Relaxed structures from a DFT study of SiH4 adsorbed on Ni/Si-terminated NiSi(111)

They can include metastable forms and reference structures, such as a clean host or a free molecule. Learned potentials proposed many of the starting structures, and made any amorphous part.

A slab (H4Ni42Si49), relaxed in rev-vdW-DF2 with the first 51 atoms held:
95
Lattice="12.2077 0 0 -3.6401 9.4845 0 0 0 25" pbc="T T F"
Si 10.925 0.632 6
Si 5.643 3.794 6
Si 0.36 6.955 6
Ni 10.224 2.833 6.214
Ni 4.942 5.995 6.214
Ni -0.341 9.156 6.214
Si 5.426 0.475 6.349
Si 0.144 3.637 6.349
Si 7.069 6.798 6.349
Si 1.746 1.488 6.425
Si 8.671 4.65 6.425
Si 3.389 7.811 6.425
Ni 3.874 2.291 6.56
Ni -1.409 5.453 6.56
Ni 5.516 8.614 6.56
Si 8.455 1.331 6.774
Si 3.172 4.492 6.774
Si -2.11 7.654 6.774
Ni 6.365 2.25 7.511
Ni 1.083 5.412 7.511
Ni 8.008 8.573 7.511
Ni -0.119 1.743 7.78
Ni 6.806 4.905 7.78
Ni 1.523 8.066 7.78
Si 9.998 2.662 8.517
Si 4.716 5.824 8.517
Si -0.567 8.985 8.517
Ni 2.372 1.702 8.731
Ni 9.297 4.863 8.731
Ni 4.015 8.025 8.731
Si 6.102 0.357 8.942
Si 4.499 2.505 8.866
Si 0.82 3.518 8.942
Si -0.783 5.667 8.866
Si 7.745 6.68 8.942
Si 6.142 8.828 8.866
Ni 8.229 1.16 9.077
Ni 2.947 4.321 9.077
Ni -2.336 7.483 9.077
Si 0.603 0.2 9.291
Si 7.528 3.361 9.291
Si 2.246 6.522 9.291
Ni 10.721 1.119 10.028
Ni 5.438 4.28 10.028
Ni 0.156 7.441 10.028
Ni 4.236 0.612 10.296
Ni -1.046 3.773 10.296
Ni 5.879 6.934 10.296
Si 2.147 1.531 11.033
Si 9.072 4.692 11.033
Si 3.789 7.854 11.033
Ni 6.721 0.558 11.234
Ni 1.441 3.716 11.222
Ni 8.368 6.877 11.227
Si 8.861 1.342 11.414
Si 3.578 4.506 11.412
Si -1.702 7.665 11.42
Si 5.172 2.371 11.479
Si -0.112 5.526 11.49
Si 6.815 8.687 11.488
Ni 0.381 0.003 11.57
Ni 7.308 3.166 11.575
Ni 2.024 6.326 11.573
Si -0.318 2.224 11.793
Si 6.607 5.387 11.795
Si 1.326 8.545 11.791
Ni 9.767 3.138 12.542
Ni 4.482 6.298 12.545
Ni -0.809 9.462 12.556
Ni 3.288 2.618 12.845
Ni -1.997 5.775 12.86
Ni 4.933 8.935 12.857
Si 6.565 0.278 13.643
Si 1.274 3.451 13.626
Si 8.198 6.617 13.634
Ni 5.728 2.523 13.71
Ni 0.438 5.685 13.717
Ni 7.358 8.849 13.719
Si 0.921 0.039 13.932
Si 7.862 3.206 13.936
Si 2.572 6.359 13.936
Si 9.498 1.244 14.031
Ni -0.501 1.865 13.986
Si 4.216 4.4 14.032
Ni 6.427 5.024 13.986
Si -1.068 7.56 14.038
Ni 1.141 8.184 13.984
Si 4.213 0.909 14.192
Si -1.083 4.068 14.239
Si 5.84 7.228 14.237
H 2.737 1.138 16.154
H 1.919 3.372 16.655
Si 2.033 1.983 17.187
H 0.683 1.417 17.461
H 2.861 1.979 18.427

A slab (H4Ni42Si49), relaxed in rev-vdW-DF2 with the first 51 atoms held:
95
Lattice="12.2077 0 0 -3.6401 9.4845 0 0 0 25" pbc="T T F"
Si 10.925 0.632 6
Si 5.643 3.794 6
Si 0.36 6.955 6
Ni 10.224 2.833 6.214
Ni 4.942 5.995 6.214
Ni -0.341 9.156 6.214
Si 5.426 0.475 6.349
Si 0.144 3.637 6.349
Si 7.069 6.798 6.349
Si 1.746 1.488 6.425
Si 8.671 4.65 6.425
Si 3.389 7.811 6.425
Ni 3.874 2.291 6.56
Ni -1.409 5.453 6.56
Ni 5.516 8.614 6.56
Si 8.455 1.331 6.774
Si 3.172 4.492 6.774
Si -2.11 7.654 6.774
Ni 6.365 2.25 7.511
Ni 1.083 5.412 7.511
Ni 8.008 8.573 7.511
Ni -0.119 1.743 7.78
Ni 6.806 4.905 7.78
Ni 1.523 8.066 7.78
Si 9.998 2.662 8.517
Si 4.716 5.824 8.517
Si -0.567 8.985 8.517
Ni 2.372 1.702 8.731
Ni 9.297 4.863 8.731
Ni 4.015 8.025 8.731
Si 6.102 0.357 8.942
Si 4.499 2.505 8.866
Si 0.82 3.518 8.942
Si -0.783 5.667 8.866
Si 7.745 6.68 8.942
Si 6.142 8.828 8.866
Ni 8.229 1.16 9.077
Ni 2.947 4.321 9.077
Ni -2.336 7.483 9.077
Si 0.603 0.2 9.291
Si 7.528 3.361 9.291
Si 2.246 6.522 9.291
Ni 10.721 1.119 10.028
Ni 5.438 4.28 10.028
Ni 0.156 7.441 10.028
Ni 4.236 0.612 10.296
Ni -1.046 3.773 10.296
Ni 5.879 6.934 10.296
Si 2.147 1.531 11.033
Si 9.072 4.692 11.033
Si 3.789 7.854 11.033
Ni 6.725 0.554 11.227
Ni 1.439 3.719 11.234
Ni 8.366 6.878 11.222
Si 8.863 1.342 11.42
Si 3.578 4.504 11.414
Si -1.705 7.668 11.412
Si 5.172 2.364 11.488
Si -0.111 5.533 11.478
Si 6.813 8.688 11.49
Ni 0.381 0.003 11.573
Ni 7.306 3.164 11.57
Ni 2.025 6.327 11.575
Si -0.316 2.222 11.791
Si 6.608 5.386 11.793
Si 1.325 8.549 11.795
Ni 4.484 6.299 12.541
Ni -0.8 9.46 12.545
Ni 9.756 3.139 12.556
Ni -1.995 5.78 12.845
Ni 3.29 2.612 12.857
Ni 4.928 8.937 12.861
Si 6.555 0.295 13.634
Si 1.282 3.44 13.643
Si 8.2 6.612 13.625
Ni 5.716 2.526 13.719
Ni 0.446 5.685 13.71
Ni 7.364 8.847 13.717
Si 0.93 0.036 13.936
Si 7.846 3.2 13.933
Si 2.58 6.367 13.936
Si 9.498 1.237 14.038
Ni -0.501 1.862 13.985
Si 4.216 4.406 14.031
Ni 6.425 5.027 13.986
Si -1.067 7.562 14.032
Ni 1.144 8.186 13.987
Si 4.198 0.905 14.238
Si -1.07 4.071 14.192
Si 5.842 7.23 14.239
H 9.662 4.302 16.155
H 8.833 6.53 16.663
Si 8.951 5.139 17.189
H 7.603 4.566 17.457
H 9.776 5.132 18.431

A slab (H4Ni42Si49), relaxed in rev-vdW-DF2 with the first 51 atoms held:
95
Lattice="12.2077 0 0 -3.6401 9.4845 0 0 0 25" pbc="T T F"
Si 10.925 0.632 6
Si 5.643 3.794 6
Si 0.36 6.955 6
Ni 10.224 2.833 6.214
Ni 4.942 5.995 6.214
Ni -0.341 9.156 6.214
Si 5.426 0.475 6.349
Si 0.144 3.637 6.349
Si 7.069 6.798 6.349
Si 1.746 1.488 6.425
Si 8.671 4.65 6.425
Si 3.389 7.811 6.425
Ni 3.874 2.291 6.56
Ni -1.409 5.453 6.56
Ni 5.516 8.614 6.56
Si 8.455 1.331 6.774
Si 3.172 4.492 6.774
Si -2.11 7.654 6.774
Ni 6.365 2.25 7.511
Ni 1.083 5.412 7.511
Ni 8.008 8.573 7.511
Ni -0.119 1.743 7.78
Ni 6.806 4.905 7.78
Ni 1.523 8.066 7.78
Si 9.998 2.662 8.517
Si 4.716 5.824 8.517
Si -0.567 8.985 8.517
Ni 2.372 1.702 8.731
Ni 9.297 4.863 8.731
Ni 4.015 8.025 8.731
Si 6.102 0.357 8.942
Si 4.499 2.505 8.866
Si 0.82 3.518 8.942
Si -0.783 5.667 8.866
Si 7.745 6.68 8.942
Si 6.142 8.828 8.866
Ni 8.229 1.16 9.077
Ni 2.947 4.321 9.077
Ni -2.336 7.483 9.077
Si 0.603 0.2 9.291
Si 7.528 3.361 9.291
Si 2.246 6.522 9.291
Ni 10.721 1.119 10.028
Ni 5.438 4.28 10.028
Ni 0.156 7.441 10.028
Ni 4.236 0.612 10.296
Ni -1.046 3.773 10.296
Ni 5.879 6.934 10.296
Si 2.147 1.531 11.033
Si 9.072 4.692 11.033
Si 3.789 7.854 11.033
Ni 6.724 0.555 11.224
Ni 1.442 3.716 11.226
Ni 8.366 6.878 11.227
Si 8.86 1.344 11.413
Si 3.578 4.505 11.414
Si -1.705 7.666 11.414
Si 5.171 2.364 11.491
Si -0.111 5.526 11.491
Si 6.814 8.688 11.487
Ni 0.382 0.004 11.572
Ni 7.306 3.166 11.572
Ni 2.024 6.327 11.573
Si -0.318 2.225 11.794
Si 6.606 5.386 11.796
Si 1.325 8.548 11.793
Ni 9.762 3.139 12.546
Ni 4.48 6.3 12.547
Ni -0.802 9.462 12.545
Ni 3.284 2.616 12.858
Ni -1.999 5.778 12.858
Ni 4.927 8.939 12.853
Si 6.556 0.294 13.632
Si 1.27 3.457 13.631
Si 8.194 6.618 13.633
Ni 5.718 2.53 13.719
Ni 0.435 5.692 13.72
Ni 7.363 8.852 13.712
Si 0.928 0.046 13.936
Si 7.852 3.207 13.936
Si 2.57 6.37 13.937
Si 9.495 1.243 14.025
Ni -0.502 1.869 13.986
Si 4.211 4.406 14.03
Ni 6.422 5.032 13.989
Si -1.072 7.569 14.03
Ni 1.139 8.191 13.984
Si 4.199 0.911 14.237
Si -1.085 4.072 14.237
Si 5.838 7.238 14.24
H 7.043 0.055 16.506
H 9.383 0.048 17.167
Si 8.027 0.569 17.506
H 8.039 2.059 17.468
H 7.636 0.101 18.865

A slab (H4Ni42Si49), relaxed in rev-vdW-DF2 with the first 51 atoms held:
95
Lattice="12.2077 0 0 -3.6401 9.4845 0 0 0 25" pbc="T T F"
Si 10.925 0.632 6
Si 5.643 3.794 6
Si 0.36 6.955 6
Ni 10.224 2.833 6.214
Ni 4.942 5.995 6.214
Ni -0.341 9.156 6.214
Si 5.426 0.475 6.349
Si 0.144 3.637 6.349
Si 7.069 6.798 6.349
Si 1.746 1.488 6.425
Si 8.671 4.65 6.425
Si 3.389 7.811 6.425
Ni 3.874 2.291 6.56
Ni -1.409 5.453 6.56
Ni 5.516 8.614 6.56
Si 8.455 1.331 6.774
Si 3.172 4.492 6.774
Si -2.11 7.654 6.774
Ni 6.365 2.25 7.511
Ni 1.083 5.412 7.511
Ni 8.008 8.573 7.511
Ni -0.119 1.743 7.78
Ni 6.806 4.905 7.78
Ni 1.523 8.066 7.78
Si 9.998 2.662 8.517
Si 4.716 5.824 8.517
Si -0.567 8.985 8.517
Ni 2.372 1.702 8.731
Ni 9.297 4.863 8.731
Ni 4.015 8.025 8.731
Si 6.102 0.357 8.942
Si 4.499 2.505 8.866
Si 0.82 3.518 8.942
Si -0.783 5.667 8.866
Si 7.745 6.68 8.942
Si 6.142 8.828 8.866
Ni 8.229 1.16 9.077
Ni 2.947 4.321 9.077
Ni -2.336 7.483 9.077
Si 0.603 0.2 9.291
Si 7.528 3.361 9.291
Si 2.246 6.522 9.291
Ni 10.721 1.119 10.028
Ni 5.438 4.28 10.028
Ni 0.156 7.441 10.028
Ni 4.236 0.612 10.296
Ni -1.046 3.773 10.296
Ni 5.879 6.934 10.296
Si 2.147 1.531 11.033
Si 9.072 4.692 11.033
Si 3.789 7.854 11.033
Ni 6.721 0.558 11.234
Ni 1.441 3.716 11.222
Ni 8.368 6.877 11.227
Si 8.861 1.342 11.414
Si 3.578 4.506 11.412
Si -1.702 7.665 11.42
Si 5.172 2.371 11.479
Si -0.112 5.526 11.49
Si 6.815 8.687 11.488
Ni 0.381 0.003 11.57
Ni 7.308 3.166 11.575
Ni 2.024 6.326 11.573
Si -0.318 2.224 11.793
Si 6.607 5.387 11.795
Si 1.326 8.545 11.791
Ni 9.767 3.138 12.542
Ni 4.482 6.298 12.545
Ni -0.809 9.462 12.556
Ni 3.288 2.618 12.845
Ni -1.997 5.776 12.861
Ni 4.933 8.935 12.857
Si 6.566 0.279 13.643
Si 1.274 3.451 13.626
Si 8.198 6.617 13.634
Ni 5.728 2.523 13.71
Ni 0.439 5.685 13.717
Ni 7.358 8.849 13.719
Si 0.921 0.039 13.932
Si 7.862 3.206 13.936
Si 2.573 6.359 13.936
Si 9.498 1.244 14.031
Ni -0.501 1.865 13.985
Si 4.216 4.4 14.032
Ni 6.427 5.024 13.986
Si -1.067 7.56 14.038
Ni 1.142 8.184 13.984
Si 4.213 0.909 14.192
Si -1.083 4.068 14.239
Si 5.84 7.228 14.237
H 2.746 1.153 16.158
H 1.91 3.38 16.663
Si 2.032 1.99 17.191
H 0.685 1.414 17.457
H 2.855 1.988 18.434

A slab (H4Ni42Si49), relaxed in rev-vdW-DF2 with the first 51 atoms held:
95
Lattice="12.2077 0 0 -3.6401 9.4845 0 0 0 25" pbc="T T F"
Si 10.925 0.632 6
Si 5.643 3.794 6
Si 0.36 6.955 6
Ni 10.224 2.833 6.214
Ni 4.942 5.995 6.214
Ni -0.341 9.156 6.214
Si 5.426 0.475 6.349
Si 0.144 3.637 6.349
Si 7.069 6.798 6.349
Si 1.746 1.488 6.425
Si 8.671 4.65 6.425
Si 3.389 7.811 6.425
Ni 3.874 2.291 6.56
Ni -1.409 5.453 6.56
Ni 5.516 8.614 6.56
Si 8.455 1.331 6.774
Si 3.172 4.492 6.774
Si -2.11 7.654 6.774
Ni 6.365 2.25 7.511
Ni 1.083 5.412 7.511
Ni 8.008 8.573 7.511
Ni -0.119 1.743 7.78
Ni 6.806 4.905 7.78
Ni 1.523 8.066 7.78
Si 9.998 2.662 8.517
Si 4.716 5.824 8.517
Si -0.567 8.985 8.517
Ni 2.372 1.702 8.731
Ni 9.297 4.863 8.731
Ni 4.015 8.025 8.731
Si 6.102 0.357 8.942
Si 4.499 2.505 8.866
Si 0.82 3.518 8.942
Si -0.783 5.667 8.866
Si 7.745 6.68 8.942
Si 6.142 8.828 8.866
Ni 8.229 1.16 9.077
Ni 2.947 4.321 9.077
Ni -2.336 7.483 9.077
Si 0.603 0.2 9.291
Si 7.528 3.361 9.291
Si 2.246 6.522 9.291
Ni 10.721 1.119 10.028
Ni 5.438 4.28 10.028
Ni 0.156 7.441 10.028
Ni 4.236 0.612 10.296
Ni -1.046 3.773 10.296
Ni 5.879 6.934 10.296
Si 2.147 1.531 11.033
Si 9.072 4.692 11.033
Si 3.789 7.854 11.033
Ni 6.722 0.557 11.233
Ni 1.441 3.716 11.222
Ni 8.368 6.877 11.227
Si 8.861 1.342 11.414
Si 3.578 4.506 11.412
Si -1.702 7.665 11.42
Si 5.172 2.371 11.48
Si -0.112 5.526 11.49
Si 6.814 8.687 11.488
Ni 0.381 0.003 11.57
Ni 7.308 3.166 11.574
Ni 2.024 6.326 11.573
Si -0.318 2.224 11.793
Si 6.607 5.387 11.795
Si 1.326 8.545 11.791
Ni 9.766 3.138 12.542
Ni 4.482 6.298 12.545
Ni -0.809 9.462 12.556
Ni 3.288 2.618 12.847
Ni -1.997 5.776 12.86
Ni 4.932 8.936 12.857
Si 6.565 0.28 13.642
Si 1.274 3.451 13.626
Si 8.198 6.617 13.634
Ni 5.727 2.524 13.711
Ni 0.438 5.686 13.717
Ni 7.358 8.849 13.719
Si 0.921 0.039 13.932
Si 7.861 3.206 13.936
Si 2.572 6.359 13.936
Si 9.498 1.245 14.031
Ni -0.501 1.865 13.985
Si 4.215 4.401 14.032
Ni 6.426 5.025 13.986
Si -1.068 7.56 14.037
Ni 1.142 8.184 13.984
Si 4.213 0.909 14.195
Si -1.083 4.069 14.239
Si 5.84 7.228 14.237
H 2.69 1.116 16.178
H 1.953 3.385 16.642
Si 2.004 1.998 17.19
H 0.628 1.491 17.447
H 2.809 1.978 18.444
